Relaxed point defects in LiTlZn4Mg2S8 (Pmn21)

Each is one defect in a periodic cell, named by the atoms that it adds and removes. Nearby atoms may have rearranged, and its site needn't be the most stable one. Unless it was free, the lattice is the bulk crystal's, which may come from another functional.

Mg in place of one Tl atom (Li4Mg9S32Tl3Zn16, charge -1), loosely relaxed in r2SCAN+rVV10:
64
Lattice="-7.7701 0 6.3808 -7.7701 0 -6.3808 0 -13.582 0" pbc="T T T"
Li -7.768 -12.444 -6.323
S -9.71 -9.123 -4.057
S -5.828 -9.121 -4.056
S -7.769 -12.413 -3.952
S -7.767 -5.632 -3.951
S -9.735 -2.329 -4.035
S -5.798 -2.329 -4.035
Zn -9.661 -11.319 -3.218
Zn -5.878 -11.317 -3.218
Mg -7.769 -7.947 -3.211
Zn -9.696 -4.466 -3.225
Zn -5.835 -4.467 -3.227
Li -11.614 -1.162 -3.207
Mg -7.766 -1.168 -3.181
Li -3.919 -1.161 -3.209
S -13.699 -11.219 -0.865
S -9.619 -11.214 -0.867
S -5.922 -11.211 -0.866
S -1.842 -11.222 -0.866
S -13.597 -4.459 -0.877
S -9.715 -4.479 -0.874
S -5.818 -4.478 -0.876
S -1.936 -4.458 -0.875
S -11.659 -7.958 -0.754
S -7.768 -7.96 -0.758
S -3.878 -7.957 -0.754
S -11.663 -1.267 -0.796
S -3.867 -1.266 -0.795
S -7.765 -1.181 -0.723
Li -7.77 -12.489 -0.026
Tl -11.651 -12.447 0.003
Tl -3.891 -12.447 0.003
Zn -13.597 -9.064 -0.01
Zn -9.716 -9.063 -0.018
Zn -5.821 -9.06 -0.015
Zn -1.94 -9.066 -0.011
Mg -11.658 -5.623 -0.015
Mg -7.766 -5.621 -0.023
Mg -3.875 -5.622 -0.016
Zn -9.663 -2.286 -0.041
Zn -5.866 -2.285 -0.041
Zn -13.603 -2.3 0.054
Zn -1.925 -2.298 0.054
S -9.713 -9.101 2.322
S -5.827 -9.099 2.325
S -9.812 -2.356 2.299
S -5.724 -2.354 2.298
S -7.768 -12.321 2.38
S -11.658 -5.616 2.431
S -7.766 -5.606 2.429
S -3.873 -5.617 2.431
S -11.65 -12.4 2.552
S -3.889 -12.401 2.552
Zn -9.707 -11.276 3.182
Zn -5.829 -11.275 3.183
Mg -11.663 -7.942 3.177
Mg -7.77 -7.929 3.172
Mg -3.874 -7.943 3.177
Zn -9.716 -4.501 3.165
Zn -5.813 -4.5 3.164
Tl -7.769 -1.162 3.191
S -7.769 -7.955 5.621
S -7.764 -1.166 5.717
Mg -7.766 -5.618 6.371

Zn in place of one S atom (Li4Mg8S31Tl4Zn17, charge +2), loosely relaxed in r2SCAN+rVV10:
64
Lattice="-7.7701 0 6.3808 -7.7701 0 -6.3808 0 -13.582 0" pbc="T T T"
Li -7.769 -12.426 -6.306
S -9.713 -9.107 -4.085
S -5.829 -9.107 -4.083
S -9.775 -2.287 -4.094
S -5.774 -2.28 -4.09
S -7.77 -12.358 -3.91
S -7.769 -5.583 -3.928
Zn -9.741 -4.45 -3.392
Zn -5.8 -4.444 -3.391
Zn -9.72 -11.253 -3.209
Zn -5.819 -11.254 -3.206
Mg -7.771 -7.944 -3.245
Tl -7.778 -1.017 -2.815
Zn -7.773 -2.968 -1.148
S -13.748 -11.186 -0.883
S -9.636 -11.223 -0.882
S -5.906 -11.221 -0.879
S -1.792 -11.187 -0.884
S -9.634 -4.381 -0.882
S -5.906 -4.374 -0.881
S -11.751 -1.142 -0.856
S -3.783 -1.142 -0.866
S -11.638 -7.964 -0.776
S -7.768 -7.985 -0.794
S -3.901 -7.967 -0.777
S -13.564 -4.426 -0.84
S -1.977 -4.426 -0.84
Tl -11.706 -12.295 0.049
Li -7.77 -12.297 0.002
Tl -3.834 -12.297 0.047
Zn -9.707 -9.068 -0.017
Zn -5.831 -9.067 -0.014
Zn -13.61 -9.032 -0.03
Zn -1.928 -9.033 -0.031
Mg -11.692 -5.693 -0.002
Mg -3.85 -5.695 -0.004
Zn -13.66 -2.25 0.001
Zn -1.878 -2.249 -0.004
Mg -7.768 -5.773 0.096
Zn -10.322 -2.429 0.221
Zn -5.199 -2.429 0.228
S -7.771 -12.265 2.339
S -9.709 -9.08 2.307
S -5.832 -9.081 2.31
S -11.631 -5.595 2.429
S -3.912 -5.596 2.428
S -9.79 -2.347 2.374
S -5.749 -2.346 2.377
S -7.77 -5.606 2.486
S -11.646 -12.391 2.557
S -3.894 -12.392 2.558
Li -11.692 -1.119 3.13
Li -3.849 -1.121 3.14
Zn -9.728 -11.229 3.176
Zn -5.812 -11.231 3.176
Mg -11.666 -7.952 3.161
Mg -7.771 -7.953 3.208
Mg -3.876 -7.952 3.162
Zn -9.701 -4.519 3.221
Zn -5.839 -4.518 3.223
Tl -7.772 -1.01 3.195
S -7.769 -7.91 5.637
S -7.768 -1.108 5.693
Mg -7.77 -5.591 6.37

Zn in place of one S atom (Li4Mg8S31Tl4Zn17, charge +4), loosely relaxed in r2SCAN+rVV10:
64
Lattice="-7.7701 0 6.3808 -7.7701 0 -6.3808 0 -13.582 0" pbc="T T T"
Li -7.772 -12.428 -6.167
Mg -7.772 -7.879 -4.227
S -9.784 -9.133 -4.104
S -5.759 -9.13 -4.102
S -9.9 -2.362 -4.139
S -5.641 -2.36 -4.141
S -7.769 -5.521 -3.981
S -7.769 -12.383 -3.605
Zn -9.763 -4.52 -3.285
Zn -5.773 -4.519 -3.288
Tl -7.771 -1.445 -3.328
Zn -9.788 -11.24 -3.233
Zn -5.752 -11.237 -3.232
Zn -7.77 -12.537 -1.001
S -9.747 -4.398 -0.952
S -5.787 -4.398 -0.956
S -13.574 -4.418 -0.934
S -1.962 -4.416 -0.932
S -11.674 -1.226 -0.876
S -3.863 -1.229 -0.877
S -13.73 -11.251 -0.834
S -1.814 -11.251 -0.838
S -9.658 -11.152 -0.836
S -5.888 -11.145 -0.834
S -11.731 -7.88 -0.806
S -3.808 -7.88 -0.807
S -7.769 -1.211 -0.721
Zn -13.585 -9.101 -0.069
Zn -1.956 -9.102 -0.07
Zn -13.615 -2.282 -0.078
Zn -1.921 -2.28 -0.075
Mg -11.658 -5.539 -0.018
Mg -3.876 -5.539 -0.019
Zn -9.793 -2.25 -0.034
Zn -5.746 -2.25 -0.036
Tl -11.754 -12.54 0.071
Tl -3.792 -12.535 0.065
Mg -7.766 -5.023 0.146
Zn -10.307 -9.227 0.203
Zn -5.236 -9.219 0.206
Li -7.768 -10.392 1.029
S -7.77 -12.396 2.294
S -9.816 -2.343 2.27
S -5.728 -2.344 2.269
S -9.633 -9.153 2.353
S -5.906 -9.15 2.356
S -11.622 -5.629 2.397
S -7.77 -5.598 2.445
S -3.914 -5.629 2.397
S -11.632 -12.4 2.571
S -3.911 -12.4 2.571
Mg -11.639 -7.917 3.139
Mg -3.901 -7.915 3.141
Zn -9.734 -4.482 3.146
Zn -5.803 -4.483 3.144
Li -11.632 -1.113 3.147
Li -3.91 -1.114 3.147
Zn -9.648 -11.404 3.235
Zn -5.892 -11.404 3.238
Tl -7.773 -1.239 3.212
Mg -7.771 -7.839 3.287
S -7.767 -1.104 5.735
S -7.771 -7.895 5.764
Mg -7.767 -5.438 6.331

Zn in place of one S atom (Li4Mg8S31Tl4Zn17, charge -2, atomic moments summing to 1.2 μB), loosely relaxed in r2SCAN+rVV10:
64
Lattice="-7.7701 0 6.3808 -7.7701 0 -6.3808 0 -13.582 0" pbc="T T T"
Mg -7.787 -5.65 -6.317
S -7.745 -12.19 -4.199
S -5.825 -9.071 -4.108
S -9.719 -9.032 -4.109
S -9.764 -2.371 -4.099
S -5.79 -2.364 -4.114
S -7.772 -5.617 -3.891
Zn -5.872 -11.262 -3.261
Zn -9.64 -11.241 -3.334
Mg -7.762 -7.941 -3.209
Zn -9.727 -4.452 -3.211
Zn -5.818 -4.444 -3.229
Li -4.034 -1.151 -3.156
Li -11.533 -1.113 -3.231
Tl -7.783 -0.93 -2.802
S -13.785 -11.128 -1.015
S -9.551 -11.145 -1.031
S -5.929 -11.191 -0.896
S -1.813 -11.181 -0.885
S -9.722 -4.469 -0.852
S -5.784 -4.436 -0.861
S -11.757 -1.409 -0.907
S -11.651 -7.96 -0.767
S -3.878 -7.968 -0.804
S -7.751 -7.9 -0.766
S -13.623 -4.561 -0.832
S -1.94 -4.518 -0.831
S -3.779 -1.269 -0.791
Zn -7.791 -1.461 -0.191
Tl -3.862 -12.423 -0.088
Zn -13.622 -9.067 -0.072
Zn -9.689 -9.079 -0.084
Zn -5.827 -9.042 -0.056
Tl -11.685 -12.471 0.047
Li -7.804 -12.216 0.001
Zn -1.925 -9.041 -0.047
Mg -11.644 -5.652 -0.003
Mg -3.891 -5.662 -0.003
Mg -7.749 -5.57 -0.027
Zn -13.641 -2.354 -0.007
Zn -1.862 -2.328 0.025
Zn -9.998 -2.332 0.154
Zn -5.587 -2.301 0.159
S -7.78 -12.397 2.342
S -9.69 -9.135 2.269
S -5.832 -9.09 2.269
S -11.662 -5.653 2.441
S -3.88 -5.65 2.439
S -7.772 -5.605 2.419
S -3.865 -12.372 2.464
S -9.954 -2.424 2.489
S -5.62 -2.426 2.48
S -11.669 -12.415 2.784
Zn -5.828 -11.287 3.101
Mg -11.637 -7.98 3.135
Mg -7.773 -7.94 3.139
Tl -7.784 -1.279 3.111
Zn -9.703 -11.306 3.174
Mg -3.895 -7.962 3.181
Zn -9.733 -4.585 3.229
Zn -5.809 -4.586 3.236
S -7.784 -7.917 5.58
S -7.762 -1.192 5.657
Li -7.731 -12.453 6.256

Zn in place of one S atom (Li4Mg8S31Tl4Zn17, charge -4), relaxed in r2SCAN+rVV10:
64
Lattice="-7.7701 0 6.3808 -7.7701 0 -6.3808 0 -13.582 0" pbc="T T T"
S -5.804 -9.096 -4.168
S -7.655 -12.219 -4.131
S -9.668 -9.024 -4.132
S -7.761 -5.64 -3.964
S -9.656 -2.38 -3.984
S -5.795 -2.312 -4.02
Zn -9.627 -11.285 -3.441
Zn -9.739 -4.497 -3.3
Zn -5.835 -4.43 -3.296
Mg -11.574 -7.98 -3.173
Mg -7.718 -7.957 -3.242
Li -3.912 -1.218 -3.163
S -3.824 -12.396 -3.095
Zn -5.867 -11.234 -3.149
Tl -7.778 -0.933 -2.485
S -13.647 -11.187 -1.136
S -9.675 -11.189 -1.145
S -11.873 -1.288 -1.034
S -9.764 -4.623 -0.937
S -5.826 -4.607 -0.945
S -1.935 -4.475 -0.901
S -6.038 -11.074 -0.841
S -1.632 -11.085 -0.813
S -11.647 -8.009 -0.768
S -3.856 -7.951 -0.829
S -7.785 -7.894 -0.804
S -13.601 -4.497 -0.816
S -3.917 -1.438 -0.782
Tl -3.838 -12.399 -0.38
Li -7.895 -12.262 -0.162
Zn -13.624 -9.166 -0.153
Li -15.361 -12.374 -0.056
Zn -9.664 -9.181 -0.117
Zn -1.882 -8.978 -0.056
Zn -5.834 -8.971 -0.038
Mg -11.71 -5.743 -0.011
Mg -3.858 -5.652 -0.036
Mg -7.777 -5.618 0.003
Mg -0.01 -5.607 -0.008
Zn -10.502 -2.665 -0.035
Zn -5.684 -2.541 0.143
Zn -1.95 -2.293 0.123
Zn -13.717 -2.229 0.065
Tl -11.659 -12.435 0.372
Zn -7.948 -1.933 0.772
S -7.802 -11.856 2.085
S -9.965 -2.505 2.142
S -3.859 -12.332 2.247
S -9.763 -9.018 2.234
S -5.765 -8.926 2.261
S -11.689 -5.658 2.414
S -3.832 -5.732 2.397
S -7.761 -5.619 2.431
S -5.414 -2.607 2.378
Zn -5.793 -11.195 2.958
Li -3.758 -1.1 2.994
Mg -11.69 -7.95 3.125
Mg -7.787 -7.962 3.118
Zn -9.738 -4.551 3.143
Zn -5.753 -4.618 3.239
Zn -9.606 -11.165 3.259
Tl -7.615 -0.884 3.27
S -7.731 -7.872 5.551
S -7.861 -1.104 5.937

Zn in place of one S atom (Li4Mg8S31Tl4Zn17, charge +3, atomic moments summing to 0.6 μB), loosely relaxed in r2SCAN+rVV10:
64
Lattice="-7.7701 0 6.3808 -7.7701 0 -6.3808 0 -13.582 0" pbc="T T T"
Li -7.769 -12.439 -6.338
S -9.696 -9.055 -4.057
S -5.845 -9.055 -4.054
S -9.785 -2.337 -4.038
S -5.779 -2.339 -4.031
S -7.769 -12.24 -3.935
S -7.769 -5.508 -3.892
Zn -10.003 -4.531 -3.454
Zn -5.528 -4.534 -3.456
Zn -9.743 -11.193 -3.181
Zn -5.794 -11.194 -3.179
Mg -7.77 -7.923 -3.152
Li -11.632 -1.096 -3.176
Li -3.923 -1.097 -3.183
Tl -7.789 -0.901 -2.877
Zn -7.759 -3.659 -2.335
S -9.617 -11.203 -0.863
S -5.924 -11.198 -0.861
S -9.61 -4.337 -0.94
S -5.916 -4.344 -0.937
S -13.747 -11.168 -0.832
S -1.793 -11.172 -0.835
S -11.632 -7.991 -0.77
S -3.903 -7.991 -0.771
S -13.529 -4.414 -0.805
S -2.007 -4.414 -0.804
S -11.722 -1.119 -0.787
S -3.821 -1.116 -0.795
S -7.769 -7.899 -0.723
Mg -11.615 -5.706 -0.094
Mg -3.917 -5.709 -0.088
Zn -13.616 -9.006 0.001
Zn -9.686 -9.048 0.011
Zn -5.85 -9.044 0.013
Zn -1.921 -9.011 -0.001
Zn -13.635 -2.233 0.003
Zn -1.911 -2.232 -0.002
Tl -11.694 -12.243 0.091
Li -7.769 -12.203 0.1
Tl -3.848 -12.244 0.09
Mg -7.766 -5.659 0.151
Zn -10.247 -2.44 0.211
Zn -5.287 -2.44 0.21
S -9.68 -9.111 2.329
S -5.86 -9.11 2.331
S -7.769 -12.28 2.414
S -11.481 -5.682 2.359
S -4.053 -5.681 2.364
S -9.82 -2.339 2.397
S -5.73 -2.34 2.393
S -7.77 -5.597 2.54
S -11.656 -12.379 2.596
S -3.883 -12.379 2.598
Zn -9.726 -11.241 3.23
Zn -5.813 -11.239 3.232
Mg -11.631 -8.015 3.182
Mg -7.77 -7.953 3.247
Mg -3.908 -8.015 3.184
Tl -7.775 -1.043 3.201
Zn -9.665 -4.485 3.257
Zn -5.872 -4.486 3.256
S -7.769 -7.873 5.683
S -7.772 -1.135 5.725
Mg -7.768 -5.546 6.343

Zn in place of one S atom (Li4Mg8S31Tl4Zn17, charge +1, atomic moments summing to 0.6 μB), relaxed in r2SCAN+rVV10:
64
Lattice="-7.7701 0 6.3808 -7.7701 0 -6.3808 0 -13.582 0" pbc="T T T"
Mg -7.771 -5.606 -6.376
Li -7.77 -12.424 -6.349
S -9.718 -9.091 -4.095
S -5.824 -9.091 -4.093
S -9.796 -2.32 -4.112
S -5.749 -2.313 -4.112
S -7.77 -12.321 -3.986
S -7.769 -5.595 -3.928
Zn -9.729 -4.453 -3.332
Zn -5.812 -4.446 -3.335
Zn -9.688 -11.253 -3.239
Zn -5.852 -11.252 -3.237
Mg -7.771 -7.94 -3.25
Li -11.568 -1.097 -3.216
Li -3.976 -1.091 -3.221
Tl -7.775 -1.071 -2.834
S -13.732 -11.188 -0.903
S -9.624 -11.232 -0.897
S -5.917 -11.231 -0.894
S -1.809 -11.189 -0.904
S -9.651 -4.389 -0.896
S -5.892 -4.381 -0.895
S -11.637 -7.953 -0.779
S -7.769 -7.984 -0.798
S -3.903 -7.954 -0.78
S -13.577 -4.455 -0.85
S -1.965 -4.455 -0.848
S -11.704 -1.175 -0.83
S -3.825 -1.171 -0.837
Zn -7.765 -2.635 -0.67
Li -7.77 -12.388 -0.035
Tl -11.702 -12.331 0.023
Tl -3.84 -12.329 0.023
Zn -9.711 -9.074 -0.033
Zn -5.829 -9.073 -0.031
Zn -13.603 -9.031 -0.042
Zn -1.935 -9.032 -0.044
Mg -7.771 -5.725 0.018
Mg -3.894 -5.651 -0.019
Mg -11.648 -5.65 -0.018
Zn -13.642 -2.278 -0.009
Zn -1.89 -2.278 -0.008
Zn -10.155 -2.373 0.24
Zn -5.356 -2.376 0.246
S -7.77 -12.314 2.324
S -9.706 -9.087 2.295
S -5.836 -9.088 2.297
S -11.641 -5.607 2.424
S -7.771 -5.593 2.435
S -3.902 -5.608 2.422
S -11.653 -12.375 2.542
S -3.887 -12.378 2.541
S -9.851 -2.344 2.456
S -5.696 -2.344 2.455
Zn -9.712 -11.245 3.152
Zn -5.827 -11.248 3.153
Mg -11.659 -7.947 3.156
Mg -7.771 -7.931 3.174
Mg -3.884 -7.947 3.157
Zn -9.712 -4.542 3.216
Zn -5.829 -4.542 3.215
Tl -7.776 -1.084 3.194
S -7.769 -7.918 5.611
S -7.766 -1.126 5.699

Zn in place of one S atom (Li4Mg8S31Tl4Zn17, charge -1, atomic moments summing to 0.5 μB), loosely relaxed in r2SCAN+rVV10:
64
Lattice="-7.7701 0 6.3808 -7.7701 0 -6.3808 0 -13.582 0" pbc="T T T"
Mg -7.774 -5.65 -6.334
S -7.769 -12.204 -4.17
S -9.717 -9.064 -4.091
S -5.823 -9.062 -4.093
S -9.773 -2.36 -4.113
S -5.754 -2.363 -4.124
S -7.772 -5.604 -3.901
Zn -9.655 -11.258 -3.301
Zn -5.884 -11.255 -3.301
Mg -7.77 -7.924 -3.215
Zn -9.731 -4.444 -3.226
Zn -5.811 -4.445 -3.232
Li -11.515 -1.11 -3.203
Li -4.025 -1.108 -3.195
Tl -7.758 -0.987 -2.797
S -13.687 -11.203 -0.92
S -9.64 -11.229 -0.938
S -5.901 -11.225 -0.936
S -1.849 -11.207 -0.92
S -9.751 -4.427 -0.855
S -5.795 -4.427 -0.86
S -11.656 -7.977 -0.78
S -3.881 -7.98 -0.779
S -7.769 -7.939 -0.764
S -13.608 -4.522 -0.84
S -1.938 -4.516 -0.835
S -11.757 -1.241 -0.834
S -3.783 -1.241 -0.828
Zn -7.776 -1.47 -0.189
Zn -9.711 -9.076 -0.058
Zn -5.827 -9.073 -0.054
Tl -11.678 -12.452 -0.022
Tl -3.864 -12.449 -0.024
Li -7.77 -12.248 0.014
Zn -13.608 -9.061 -0.042
Zn -1.928 -9.063 -0.041
Mg -11.65 -5.658 -0.008
Mg -3.896 -5.658 -0.012
Mg -7.772 -5.572 -0.043
Zn -13.665 -2.331 -0.002
Zn -1.872 -2.326 0.008
Zn -9.984 -2.306 0.171
Zn -5.565 -2.305 0.166
S -9.698 -9.124 2.282
S -5.841 -9.123 2.285
S -7.768 -12.391 2.362
S -11.66 -5.65 2.434
S -7.773 -5.596 2.409
S -3.881 -5.647 2.431
S -11.665 -12.382 2.511
S -3.873 -12.382 2.509
S -9.952 -2.41 2.496
S -5.592 -2.412 2.491
Zn -9.701 -11.298 3.14
Zn -5.833 -11.298 3.141
Mg -7.77 -7.924 3.134
Tl -7.772 -1.293 3.108
Mg -11.639 -7.963 3.16
Mg -3.899 -7.959 3.16
Zn -9.736 -4.582 3.227
Zn -5.806 -4.583 3.223
S -7.769 -7.953 5.584
S -7.768 -1.177 5.65
Li -7.764 -12.455 6.279

Zn in place of one Li atom (Li3Mg8S32Tl4Zn17, charge +1), relaxed in r2SCAN+rVV10:
64
Lattice="-7.7701 0 6.3808 -7.7701 0 -6.3808 0 -13.582 0" pbc="T T T"
Zn -7.773 -12.433 -6.373
S -9.706 -9.103 -4.063
S -5.843 -9.103 -4.062
S -9.825 -2.356 -4.056
S -5.72 -2.355 -4.056
S -7.774 -12.339 -4.025
S -7.771 -5.606 -3.956
Zn -9.743 -11.25 -3.217
Zn -5.804 -11.25 -3.218
Mg -7.774 -7.923 -3.192
Zn -9.718 -4.531 -3.212
Zn -5.823 -4.531 -3.214
Tl -7.771 -1.222 -3.164
Li -11.66 -1.134 -3.182
Li -3.883 -1.133 -3.183
S -9.614 -11.216 -0.89
S -5.933 -11.215 -0.89
S -9.717 -4.479 -0.879
S -5.823 -4.478 -0.881
S -13.611 -4.442 -0.876
S -1.93 -4.443 -0.873
S -1.834 -11.25 -0.838
S -13.714 -11.248 -0.836
S -11.667 -7.976 -0.762
S -3.878 -7.978 -0.762
S -11.642 -1.259 -0.8
S -3.894 -1.257 -0.8
S -7.774 -7.964 -0.748
S -7.77 -1.167 -0.639
Tl -11.59 -12.461 0.026
Tl -3.959 -12.465 0.027
Li -7.773 -12.436 -0.005
Zn -9.72 -9.055 -0.013
Zn -5.827 -9.054 -0.013
Zn -13.611 -9.033 -0.004
Zn -1.933 -9.034 -0.005
Mg -11.67 -5.634 -0.025
Mg -7.77 -5.63 -0.013
Mg -3.872 -5.636 -0.026
Zn -13.573 -2.297 0.007
Zn -9.702 -2.33 -0.007
Zn -5.835 -2.329 -0.012
Zn -1.964 -2.296 0.007
S -9.719 -9.123 2.324
S -5.83 -9.124 2.325
S -9.821 -2.36 2.323
S -5.722 -2.36 2.32
S -7.773 -12.327 2.394
S -11.65 -5.619 2.424
S -7.771 -5.611 2.431
S -3.89 -5.619 2.424
S -11.649 -12.408 2.562
S -3.898 -12.409 2.561
Tl -7.772 -1.169 3.134
Zn -9.7 -11.276 3.173
Zn -5.845 -11.277 3.174
Mg -11.658 -7.944 3.172
Mg -7.774 -7.939 3.154
Mg -3.891 -7.944 3.171
Zn -9.71 -4.526 3.173
Zn -5.831 -4.526 3.171
S -7.772 -7.968 5.605
S -7.768 -1.118 5.741
Mg -7.77 -5.631 6.362

Zn in place of one Tl atom (Li4Mg8S32Tl3Zn17, charge -1), loosely relaxed in r2SCAN+rVV10:
64
Lattice="-7.7701 0 6.3808 -7.7701 0 -6.3808 0 -13.582 0" pbc="T T T"
Li -7.768 -12.448 -6.297
S -9.702 -9.151 -4.054
S -5.835 -9.149 -4.053
S -7.767 -5.633 -3.954
S -9.676 -2.287 -4.007
S -5.858 -2.287 -4.007
S -7.768 -12.509 -3.916
Zn -9.649 -11.359 -3.213
Zn -5.888 -11.356 -3.212
Mg -7.769 -7.954 -3.214
Mg -11.63 -7.941 -3.206
Mg -3.907 -7.941 -3.206
Zn -9.679 -4.442 -3.224
Zn -5.852 -4.443 -3.227
Li -11.605 -1.165 -3.205
Zn -7.767 -1.195 -3.176
Li -3.929 -1.163 -3.207
S -13.704 -11.224 -0.864
S -9.619 -11.217 -0.864
S -5.921 -11.214 -0.862
S -1.836 -11.226 -0.866
S -9.714 -4.481 -0.875
S -5.818 -4.482 -0.877
S -13.598 -4.443 -0.872
S -1.934 -4.441 -0.871
S -11.66 -7.955 -0.752
S -7.768 -7.959 -0.757
S -3.876 -7.954 -0.752
S -11.672 -1.269 -0.79
S -3.861 -1.268 -0.79
S -7.765 -1.192 -0.809
Zn -9.656 -2.281 -0.066
Zn -5.875 -2.283 -0.067
Li -7.77 -12.507 -0.05
Tl -11.652 -12.448 0.004
Tl -3.89 -12.449 0.004
Zn -13.598 -9.068 -0.009
Zn -9.716 -9.063 -0.018
Zn -5.82 -9.061 -0.015
Zn -1.938 -9.07 -0.01
Mg -11.662 -5.617 -0.015
Mg -7.766 -5.621 -0.019
Mg -3.871 -5.616 -0.015
Zn -13.618 -2.283 0.074
Zn -1.914 -2.28 0.074
S -9.717 -9.095 2.324
S -5.821 -9.093 2.327
S -9.808 -2.347 2.278
S -5.728 -2.347 2.277
S -7.768 -12.32 2.364
S -11.671 -5.602 2.434
S -7.766 -5.601 2.435
S -3.86 -5.602 2.434
S -11.645 -12.405 2.553
S -3.894 -12.406 2.553
Zn -9.705 -11.275 3.179
Zn -5.832 -11.274 3.18
Mg -7.77 -7.928 3.173
Zn -9.72 -4.488 3.165
Zn -5.811 -4.489 3.164
Tl -7.768 -1.156 3.192
S -7.768 -7.953 5.623
S -7.766 -1.153 5.712
Mg -7.767 -5.613 6.366

Tl in place of one S atom (Li4Mg8S31Tl5Zn16, charge +1), loosely relaxed in r2SCAN+rVV10:
64
Lattice="-7.7701 0 6.3808 -7.7701 0 -6.3808 0 -13.582 0" pbc="T T T"
Li -7.734 -12.514 -6.143
S -10.024 -2.519 -4.241
S -5.83 -2.398 -4.11
S -9.695 -9.2 -4.021
S -5.819 -9.191 -4.029
S -7.79 -5.677 -3.978
S -7.745 -12.599 -3.764
Zn -9.804 -4.61 -3.38
Zn -5.812 -4.527 -3.35
Zn -9.57 -11.384 -3.176
Zn -5.907 -11.38 -3.198
Mg -7.758 -7.986 -3.224
Tl -8.023 -1.745 -2.601
S -9.754 -4.583 -0.986
S -5.823 -4.489 -0.95
S -1.946 -4.488 -0.99
S -13.61 -4.479 -0.932
S -3.871 -1.166 -0.905
S -13.694 -11.274 -0.777
S -9.532 -11.264 -0.782
S -1.752 -11.246 -0.787
S -5.829 -11.135 -0.814
S -11.71 -8.03 -0.813
S -7.749 -8.008 -0.752
S -3.758 -7.968 -0.821
S -11.736 -1.215 -0.849
Tl -7.458 -13.425 -0.145
Zn -9.797 -9.033 -0.086
Zn -5.673 -8.932 -0.067
Mg -11.711 -5.708 -0.084
Mg -3.859 -5.657 -0.089
Mg -7.771 -5.646 -0.057
Zn -10.105 -2.552 -0.065
Zn -1.949 -2.348 -0.086
Zn -13.624 -9.108 0.032
Zn -1.87 -9.088 0.037
Zn -13.668 -2.343 0.009
Tl -11.63 -12.41 0.105
Tl -3.792 -12.381 0.112
Zn -5.342 -2.539 0.091
Li -7.71 -10.486 0.883
S -9.833 -2.377 2.198
S -9.652 -9.173 2.28
S -5.881 -9.193 2.287
S -3.976 -5.75 2.349
S -5.772 -2.37 2.303
S -11.655 -5.691 2.352
S -7.783 -5.634 2.37
S -11.64 -12.432 2.617
S -3.852 -12.432 2.624
S -7.766 -12.319 2.552
Mg -11.628 -8.006 3.112
Mg -3.902 -8.049 3.123
Zn -9.737 -4.556 3.07
Zn -5.84 -4.561 3.127
Li -11.76 -1.202 3.067
Li -3.878 -1.183 3.142
Mg -7.763 -7.922 3.193
Tl -7.831 -1.223 3.233
Zn -9.751 -11.295 3.292
Zn -5.766 -11.328 3.3
S -7.743 -7.973 5.625
S -7.805 -1.181 5.708
Mg -7.783 -5.625 6.339

Tl in place of one S atom (Li4Mg8S31Tl5Zn16, charge +3), loosely relaxed in r2SCAN+rVV10:
64
Lattice="-7.7701 0 6.3808 -7.7701 0 -6.3808 0 -13.582 0" pbc="T T T"
Mg -7.77 -5.677 -6.372
Li -7.769 -12.466 -6.349
S -9.866 -2.43 -4.061
S -5.667 -2.43 -4.067
S -9.721 -9.161 -4.049
S -5.819 -9.159 -4.049
S -7.769 -12.323 -3.924
S -7.769 -5.659 -3.925
Tl -7.767 -1.204 -3.748
Zn -9.75 -11.281 -3.156
Zn -5.788 -11.28 -3.157
Mg -7.771 -7.99 -3.21
Zn -9.718 -4.611 -3.224
Zn -5.818 -4.611 -3.225
Li -11.642 -1.155 -3.167
Li -3.895 -1.153 -3.166
S -13.728 -11.264 -0.865
S -1.812 -11.265 -0.867
S -13.589 -4.526 -0.867
S -9.701 -4.513 -0.878
S -5.839 -4.512 -0.879
S -1.949 -4.523 -0.864
S -9.592 -11.275 -0.813
S -5.949 -11.271 -0.813
S -11.734 -8.022 -0.821
S -3.805 -8.02 -0.819
S -11.674 -1.224 -0.8
S -3.862 -1.221 -0.8
S -7.77 -8.04 -0.749
Tl -7.766 -13.525 -0.387
Zn -9.83 -9.01 -0.093
Zn -5.71 -9.006 -0.092
Zn -13.645 -9.111 0.007
Zn -1.894 -9.112 0.006
Mg -11.661 -5.723 -0.038
Mg -7.77 -5.695 0.023
Mg -3.878 -5.721 -0.039
Zn -13.579 -2.386 -0.05
Zn -1.959 -2.383 -0.045
Tl -11.717 -12.393 0.088
Tl -3.824 -12.388 0.086
Zn -10.178 -2.586 0.169
Zn -5.358 -2.585 0.167
Li -7.768 -10.44 0.841
S -9.661 -9.204 2.257
S -5.88 -9.202 2.258
S -7.769 -12.416 2.369
S -11.639 -5.667 2.408
S -7.77 -5.659 2.446
S -3.896 -5.666 2.406
S -9.831 -2.407 2.388
S -5.709 -2.409 2.386
S -11.665 -12.459 2.597
S -3.876 -12.459 2.6
Mg -11.616 -8.005 3.115
Mg -3.924 -8.004 3.114
Zn -9.734 -11.342 3.205
Zn -5.806 -11.339 3.208
Mg -7.771 -7.967 3.203
Zn -9.707 -4.608 3.198
Zn -5.829 -4.611 3.196
Tl -7.771 -1.235 3.232
S -7.77 -7.997 5.631
S -7.769 -1.22 5.778
